Relaxed structures from a DFT study of these cases:
- the reaction C4H7O2* + H* → C3H8 + CO2* at a full inhibitor layer of butanoic acid (bound by nPrCOOH + OH* → C4H7O2* + H2O; 3.4 per nm²) on amorphous SiO2 with 4.1 OH per nm²
- the reaction C4H7O2* + H* → nPrCOOH at a full inhibitor layer of butanoic acid (bound by nPrCOOH + OH* → C4H7O2* + H2O; 3.4 per nm²) on amorphous SiO2 with 4.1 OH per nm²

They can include metastable forms and reference structures, such as a clean host or a free molecule. Learned potentials proposed many of the starting structures, and made any amorphous part.

A slab (C20H42O65Si29), relaxed in r2SCAN+rVV10 with the first 34 atoms held:
156
Lattice="12.0481 0 0 -0.1842 12.0409 0 0 0 32.5" pbc="T T F"
H 6.495 8.504 6
H 1.397 2.37 6.221
H 5.891 4.253 6.189
H 11.44 11.547 6.236
O 0.269 11.591 6.618
O 0.771 2.226 6.933
O 8.161 3.645 7.092
H 10.633 4.226 7.212
Si 6.606 3.958 7.436
Si 6.571 8.685 7.449
Si 0.771 0.764 7.654
O 7.192 10.182 7.744
H 2.94 4.14 7.884
Si 9.444 3.98 8.027
O 5.941 2.668 8.148
O 7.549 7.546 8.092
O 5.076 8.57 8.086
O 2.237 0.405 8.21
O 6.488 5.182 8.481
O 9.145 0.083 8.704
O 11.695 0.874 8.784
O 9.067 5.368 8.81
O 3.884 10.753 8.875
O 9.703 2.679 8.951
Si 7.654 6.183 8.968
Si 7.948 10.878 9.001
Si 3.326 0.06 9.347
Si 10.2 1.178 9.301
Si 4.285 9.267 9.312
O 8.806 9.659 9.647
O 2.968 8.441 9.835
O 6.863 11.426 10.101
O 5.329 9.28 10.562
O 2.308 11.819 10.685
Si 3.017 4.295 9.33
O 3.028 5.891 9.458
O 4.47 1.162 9.656
Si 5.359 2.511 9.656
O 4.384 3.742 9.991
O 1.808 3.598 10.156
O 7.302 6.457 10.513
Si 2.863 7.021 10.568
O 6.546 2.608 10.761
O 10.343 1.108 10.904
Si 9.174 9.476 11.226
O 1.416 6.785 11.269
O 10.641 10.03 11.534
O 11.737 3.288 11.556
O 4.134 7.034 11.585
Si 1.307 3.311 11.673
O 9.01 7.957 11.735
Si 7.094 11.495 11.713
O 9.035 3.185 11.755
Si 10.451 2.382 11.909
Si 4.989 8.39 11.925
Si 7.603 2.444 11.97
Si 7.68 7.055 11.956
Si 1.983 0.281 12.131
O 7.954 0.868 12.07
O 8.124 10.335 12.095
O 1.959 1.919 12.223
O 0.286 11.83 12.303
O 6.418 7.923 12.526
O 1.715 4.575 12.645
Si 1.185 6.116 12.729
O 5.843 11.359 12.742
Si 11.387 10.652 12.826
O 4.03 9.241 12.907
O 8.036 5.871 12.984
O 2.736 11.575 13.219
O 11.708 6.111 13.308
O 10.714 1.856 13.407
O 7.03 2.828 13.436
O 0.206 9.4 13.381
O 1.906 7.194 13.723
O 10.301 11.301 13.878
Si 3.348 10.273 13.961
Si 1.12 8.493 14.358
Si 5.871 11.404 14.385
Si 10.215 0.76 14.465
Si 8.521 5.651 14.503
O 9.103 4.16 14.674
Si 7.311 1.998 14.81
Si 11.284 6.488 14.837
O 7.154 10.468 14.831
O 6.158 0.867 14.92
O 8.699 1.14 14.877
O 9.697 6.72 14.893
O 2.285 9.465 14.893
O 4.51 10.777 14.953
O 0.916 0.047 15.203
H 2.394 2.356 15.159
O 7.183 6.039 15.39
O 0.04 7.804 15.378
H 9.575 3.955 15.513
H 4.726 6.788 15.476
H 9.36 9.513 15.477
O 11.712 5.216 15.777
O 11.041 0.979 15.884
H 8.192 8.314 15.911
C 0.31 0.697 16.021
H 3.818 2.77 16.116
O 7.048 3.009 16.055
H 4.657 5.16 16.128
C 7.489 10.244 16.129
C 2.741 2.604 16.165
C 8.614 9.268 16.239
C 4.642 6.217 16.405
H 2.274 3.549 16.459
H 2.48 6.318 16.461
C 7.169 6.07 16.745
H 2.897 0.566 16.849
O 10.47 3.86 17.022
C 11.244 4.785 16.977
O 6.893 10.758 17.043
C 3.332 6.55 17.104
C 2.409 1.494 17.156
H 10.959 10.392 17.244
C 0.907 1.252 17.28
C 5.845 6.504 17.299
C 6.81 2.786 17.389
O 8.155 5.81 17.392
H 3.275 7.611 17.365
H 7.461 0.805 17.537
H 5.93 7.584 17.487
H 0.36 2.157 17.554
C 9.224 9.16 17.625
H 8.735 1.994 17.726
H 9.796 8.229 17.674
O 5.949 3.414 17.938
C 10.123 10.345 17.949
H 9.573 11.288 17.881
C 7.703 1.761 18.015
H 3.229 5.972 18.026
H 11.692 6.586 17.954
H 0.689 0.517 18.066
H 2.804 1.749 18.142
H 0.836 5.343 18.155
C 11.8 5.512 18.155
H 5.743 6.024 18.273
H 8.424 9.075 18.365
H 10.536 10.271 18.956
H 10.078 5.243 19.389
C 7.55 1.658 19.525
C 11.161 5.125 19.476
H 11.34 4.063 19.663
H 6.488 1.569 19.767
H 8.028 0.731 19.853
H 7.703 3.783 19.928
H 9.23 2.911 20.054
C 8.159 2.847 20.256
H 11.502 7.023 20.464
C 11.702 5.962 20.626
H 0.734 5.84 20.734
H 8.023 2.762 21.335
H 11.237 5.678 21.571

A slab (C20H42O65Si29), relaxed in r2SCAN+rVV10 with the first 34 atoms held:
156
Lattice="12.0481 0 0 -0.1842 12.0409 0 0 0 32.5" pbc="T T F"
H 6.495 8.504 6
H 1.397 2.37 6.221
H 5.891 4.253 6.189
H 11.44 11.547 6.236
O 0.269 11.591 6.618
O 0.771 2.226 6.933
O 8.161 3.645 7.092
H 10.633 4.226 7.212
Si 6.606 3.958 7.436
Si 6.571 8.685 7.449
Si 0.771 0.764 7.654
O 7.192 10.182 7.744
H 2.94 4.14 7.884
Si 9.444 3.98 8.027
O 5.941 2.668 8.148
O 7.549 7.546 8.092
O 5.076 8.57 8.086
O 2.237 0.405 8.21
O 6.488 5.182 8.481
O 9.145 0.083 8.704
O 11.695 0.874 8.784
O 9.067 5.368 8.81
O 3.884 10.753 8.875
O 9.703 2.679 8.951
Si 7.654 6.183 8.968
Si 7.948 10.878 9.001
Si 3.326 0.06 9.347
Si 10.2 1.178 9.301
Si 4.285 9.267 9.312
O 8.806 9.659 9.647
O 2.968 8.441 9.835
O 6.863 11.426 10.101
O 5.329 9.28 10.562
O 2.308 11.819 10.685
Si 3.017 4.296 9.33
O 3.028 5.892 9.459
O 4.47 1.162 9.656
Si 5.359 2.511 9.656
O 4.383 3.743 9.991
O 1.807 3.6 10.156
O 7.302 6.458 10.513
Si 2.862 7.021 10.569
O 6.546 2.61 10.761
O 10.343 1.108 10.904
Si 9.175 9.477 11.226
O 1.415 6.785 11.269
O 10.642 10.033 11.532
O 11.738 3.287 11.556
O 4.134 7.035 11.586
Si 1.308 3.312 11.673
O 9.011 7.958 11.734
Si 7.094 11.496 11.713
O 9.036 3.186 11.754
Si 10.451 2.382 11.909
Si 4.989 8.39 11.926
Si 7.603 2.445 11.97
Si 7.681 7.055 11.955
Si 1.984 0.282 12.131
O 7.952 0.869 12.07
O 8.125 10.337 12.095
O 1.961 1.92 12.221
O 0.286 11.834 12.305
O 6.419 7.922 12.526
O 1.714 4.576 12.645
Si 1.183 6.118 12.729
O 5.844 11.358 12.742
Si 11.387 10.655 12.826
O 4.03 9.242 12.907
O 8.04 5.869 12.98
O 2.737 11.577 13.22
O 11.706 6.112 13.308
O 10.711 1.857 13.407
O 7.033 2.832 13.436
O 0.207 9.403 13.376
O 1.904 7.195 13.722
O 10.298 11.302 13.876
Si 3.349 10.274 13.961
Si 1.12 8.496 14.356
Si 5.871 11.406 14.385
Si 10.211 0.76 14.465
Si 8.517 5.66 14.503
O 9.102 4.171 14.689
Si 7.308 1.999 14.81
Si 11.278 6.496 14.834
O 7.155 10.471 14.834
O 6.155 0.87 14.915
O 8.695 1.141 14.876
O 9.692 6.733 14.888
O 2.285 9.466 14.892
O 4.51 10.778 14.954
H 2.465 2.258 15.139
O 0.908 0.026 15.217
O 7.17 6.05 15.376
H 4.696 6.709 15.43
O 0.037 7.811 15.374
H 9.564 3.971 15.531
H 9.365 9.524 15.501
O 11.693 5.221 15.779
O 11.038 0.978 15.883
H 8.191 8.328 15.924
C 0.306 0.693 16.024
C 2.789 2.536 16.144
H 3.869 2.684 16.119
O 7.045 3.011 16.054
H 4.643 5.107 16.146
C 7.489 10.26 16.134
C 8.61 9.281 16.255
H 2.328 3.498 16.393
H 2.45 6.249 16.423
C 4.614 6.174 16.379
C 7.141 6.084 16.73
H 2.88 0.516 16.894
C 11.218 4.851 17
O 6.896 10.787 17.042
O 10.474 3.904 17.085
C 3.296 6.518 17.059
C 2.412 1.467 17.164
C 0.903 1.268 17.273
C 5.809 6.511 17.268
H 3.224 7.588 17.275
H 10.965 10.375 17.279
C 6.818 2.799 17.392
O 8.123 5.833 17.388
H 5.872 7.598 17.42
H 0.377 2.197 17.51
H 7.479 0.824 17.571
C 9.207 9.172 17.648
H 8.753 2.022 17.714
H 9.763 8.233 17.708
O 5.955 3.424 17.939
H 11.625 6.726 17.851
H 9.586 11.296 17.895
C 7.727 1.791 18.024
H 3.196 5.977 18.003
C 10.12 10.346 17.975
H 0.652 0.566 18.078
H 2.799 1.743 18.148
C 11.726 5.672 18.138
H 0.762 5.509 18.19
H 5.711 6.061 18.257
H 8.399 9.103 18.381
H 10.521 10.271 18.987
H 9.962 5.467 19.324
C 7.599 1.724 19.538
C 11.043 5.388 19.464
H 6.542 1.631 19.8
H 11.242 4.354 19.756
H 8.091 0.811 19.883
H 7.739 3.86 19.882
H 9.275 3.007 20.006
C 8.208 2.938 20.227
H 11.292 7.381 20.279
C 11.516 6.345 20.548
H 0.547 6.27 20.704
H 8.09 2.881 21.311
H 11.025 6.136 21.499

A slab (C16H34O63Si29), relaxed in r2SCAN+rVV10 with the first 34 atoms held:
142
Lattice="12.0481 0 0 -0.1842 12.0409 0 0 0 32.5" pbc="T T F"
H 6.495 8.504 6
H 1.397 2.37 6.221
H 5.891 4.253 6.189
H 11.44 11.547 6.236
O 0.269 11.591 6.618
O 0.771 2.226 6.933
O 8.161 3.645 7.092
H 10.633 4.226 7.212
Si 6.606 3.958 7.436
Si 6.571 8.685 7.449
Si 0.771 0.764 7.654
O 7.192 10.182 7.744
H 2.94 4.14 7.884
Si 9.444 3.98 8.027
O 5.941 2.668 8.148
O 7.549 7.546 8.092
O 5.076 8.57 8.086
O 2.237 0.405 8.21
O 6.488 5.182 8.481
O 9.145 0.083 8.704
O 11.695 0.874 8.784
O 9.067 5.368 8.81
O 3.884 10.753 8.875
O 9.703 2.679 8.951
Si 7.654 6.183 8.968
Si 7.948 10.878 9.001
Si 3.326 0.06 9.347
Si 10.2 1.178 9.301
Si 4.285 9.267 9.312
O 8.806 9.659 9.647
O 2.968 8.441 9.835
O 6.863 11.426 10.101
O 5.329 9.28 10.562
O 2.308 11.819 10.685
Si 3.044 4.299 9.334
O 3.085 5.893 9.496
Si 5.363 2.496 9.64
O 4.472 1.155 9.654
O 4.399 3.728 10.005
O 1.823 3.61 10.146
O 7.337 6.419 10.536
O 6.626 2.582 10.638
Si 2.861 7.032 10.585
O 10.385 1.125 10.899
Si 9.118 9.475 11.247
O 1.399 6.781 11.251
O 11.761 3.322 11.548
O 10.576 10.045 11.565
O 9.082 3.21 11.74
Si 1.329 3.325 11.664
O 4.09 7.095 11.652
Si 7.085 11.552 11.716
O 8.99 7.95 11.78
Si 10.492 2.393 11.905
Si 7.642 2.45 11.871
O 8.054 0.89 12.003
Si 7.684 7.012 11.993
Si 5.003 8.423 11.956
Si 1.956 0.292 12.113
O 8.031 10.313 12.1
O 1.962 1.928 12.212
O 0.25 11.858 12.246
O 6.412 7.871 12.541
O 1.756 4.588 12.634
Si 1.175 6.112 12.712
O 5.827 11.608 12.741
Si 11.359 10.697 12.819
O 4.162 9.323 12.997
O 8.004 5.84 13.073
O 6.923 2.876 13.24
O 2.688 11.573 13.196
O 11.699 6.042 13.294
O 10.777 1.884 13.407
O 0.212 9.467 13.37
O 1.871 7.215 13.702
O 10.293 11.346 13.885
Si 3.388 10.359 13.992
Si 1.095 8.525 14.332
Si 5.877 11.731 14.398
Si 10.24 0.812 14.48
Si 8.538 5.228 14.465
Si 7.54 2.361 14.694
O 8.761 3.668 14.664
O 7.073 10.648 14.775
O 6.326 1.172 14.932
O 8.739 1.215 14.885
Si 11.34 6.361 14.857
O 2.31 9.47 14.868
O 4.486 11.077 14.942
O 9.741 6.176 15.002
H 5.315 6.914 15.005
O 0.728 12.038 15.115
H 9.041 9.212 15.167
O -0.05 7.801 15.283
O 7.259 5.488 15.585
H 3.749 7.479 15.555
O 0.07 5.19 15.749
H 7.691 8.216 15.651
O 11.085 0.923 15.917
H 3.938 4.996 15.878
C 4.683 7.029 15.886
H 2.922 1.408 15.957
O 6.682 3.321 15.972
C 8.32 9.055 15.975
C 7.4 10.245 16.02
C 0.28 0.417 16.055
C 6.603 4.562 16.201
C 4.403 5.701 16.574
H 5.173 7.732 16.565
H 10.846 9.788 16.839
C 3.14 1.234 17.012
O 6.959 10.764 17.014
H 4.198 0.979 17.085
C -0.017 5.279 17.1
H 2.311 11.224 17.062
C 5.638 5.031 17.227
H 1.828 4.278 17.303
H 9.455 7.766 17.255
C 9.005 8.759 17.298
H 3.688 5.856 17.387
C 0.775 0.392 17.472
C 2.271 0.118 17.58
H 2.976 2.169 17.555
H 0.423 3.3 17.585
O 11.311 6.085 17.637
C 10.079 9.789 17.619
H 9.653 10.793 17.683
H 5.334 4.173 17.823
C 0.853 4.284 17.799
H 6.144 5.766 17.858
H 0.485 1.324 17.964
H 0.007 11.652 17.974
H 8.253 8.747 18.092
H 10.57 9.565 18.568
H 2.33 12 18.634
C 0.969 4.533 19.294
H 1.337 5.55 19.456
H 2.898 3.569 19.564
H -0.028 4.504 19.739
H 1.524 2.506 19.851
C 1.886 3.529 19.977
H 1.958 3.726 21.048

A slab (C17H34O65Si29), relaxed in r2SCAN+rVV10 with the first 34 atoms held:
145
Lattice="12.0481 0 0 -0.1842 12.0409 0 0 0 32.5" pbc="T T F"
H 6.495 8.504 6
H 1.397 2.37 6.221
H 5.891 4.253 6.189
H 11.44 11.547 6.236
O 0.269 11.591 6.618
O 0.771 2.226 6.933
O 8.161 3.645 7.092
H 10.633 4.226 7.212
Si 6.606 3.958 7.436
Si 6.571 8.685 7.449
Si 0.771 0.764 7.654
O 7.192 10.182 7.744
H 2.94 4.14 7.884
Si 9.444 3.98 8.027
O 5.941 2.668 8.148
O 7.549 7.546 8.092
O 5.076 8.57 8.086
O 2.237 0.405 8.21
O 6.488 5.182 8.481
O 9.145 0.083 8.704
O 11.695 0.874 8.784
O 9.067 5.368 8.81
O 3.884 10.753 8.875
O 9.703 2.679 8.951
Si 7.654 6.183 8.968
Si 7.948 10.878 9.001
Si 3.326 0.06 9.347
Si 10.2 1.178 9.301
Si 4.285 9.267 9.312
O 8.806 9.659 9.647
O 2.968 8.441 9.835
O 6.863 11.426 10.101
O 5.329 9.28 10.562
O 2.308 11.819 10.685
Si 3.001 4.292 9.33
O 2.98 5.887 9.471
O 4.473 1.168 9.661
Si 5.358 2.523 9.667
O 4.378 3.756 9.982
O 1.803 3.571 10.151
O 7.325 6.426 10.531
Si 2.839 7.024 10.576
O 6.52 2.664 10.809
O 10.311 1.08 10.905
Si 9.214 9.496 11.21
O 1.389 6.815 11.282
O 11.732 3.24 11.538
O 10.704 9.997 11.477
O 4.126 7.028 11.576
Si 1.299 3.289 11.669
O 9.012 7.981 11.725
Si 7.098 11.479 11.718
O 9.045 3.18 11.75
Si 10.446 2.35 11.913
Si 7.667 7.11 11.937
Si 4.954 8.402 11.918
Si 7.6 2.471 12.003
Si 2.002 0.278 12.139
O 7.871 0.885 12.083
O 8.209 10.39 12.089
O 1.975 1.914 12.227
O 0.304 11.822 12.278
O 6.402 7.966 12.491
O 1.663 4.575 12.623
Si 1.121 6.107 12.718
Si 11.437 10.615 12.782
O 5.878 11.217 12.753
O 3.967 9.22 12.89
O 8.009 6.029 13.106
O 2.739 11.562 13.233
O 11.631 6.121 13.288
O 0.245 9.356 13.329
O 10.699 1.831 13.412
O 7.181 2.873 13.528
O 1.866 7.126 13.755
O 10.355 11.241 13.834
Si 3.325 10.246 13.977
Si 10.258 0.685 14.447
Si 1.098 8.451 14.359
Si 5.878 11.343 14.397
Si 8.182 6.306 14.671
O 6.122 0.859 14.784
O 8.709 0.938 14.802
Si 7.375 1.865 14.802
Si 11.298 6.393 14.872
O 2.264 9.421 14.902
O 7.175 10.493 14.959
O 4.512 10.717 14.952
O 9.702 6.516 15.097
O 0.73 11.973 15.175
O 7.196 7.544 15.266
O -0.016 7.778 15.354
O 7.145 5.422 15.644
H 9.513 10.03 15.718
O 9.24 3.637 15.835
O 11.805 5.142 15.756
O 11.051 0.856 15.89
C 6.48 6.597 15.942
H 3.152 1.037 15.977
O 1.266 3.533 16.016
C 0.289 0.451 16.068
O 7.294 2.636 16.257
C 0.933 4.654 16.269
C 7.552 10.618 16.265
H 2.109 6.384 16.544
C 8.362 3.367 16.627
O 5.523 6.731 16.626
H 8.608 8.845 16.609
C 8.839 9.914 16.571
C 3.295 0.95 17.054
O 6.894 11.243 17.057
H 4.273 0.5 17.227
C 1.66 5.606 17.173
H 11.515 9.846 17.307
H 2.045 11.132 17.312
H 3.51 4.541 17.368
C 0.793 0.681 17.457
H 3.302 1.961 17.465
H 0.768 1.761 17.627
C 2.19 0.116 17.693
H 10.983 3.173 17.65
H 9.751 5.35 17.83
H 0.917 6.124 17.79
H 9.633 11.45 17.839
C 9.481 10.367 17.873
C 2.729 4.935 18.022
H 0.051 0.253 18.139
C 8.306 3.785 18.062
C 10.805 9.654 18.116
H 7.398 4.388 18.163
H 10.669 8.57 18.167
H 2.289 4.071 18.531
C 9.548 4.531 18.526
H 3.784 6.754 18.536
C 10.766 3.621 18.62
H 8.126 2.885 18.659
H 8.789 10.183 18.698
H 2.354 0.055 18.772
H 11.651 4.171 18.95
C 3.322 5.902 19.035
H 11.266 9.976 19.051
H 10.595 2.814 19.337
H 9.339 4.983 19.499
H 4.091 5.414 19.636
H 2.554 6.278 19.715
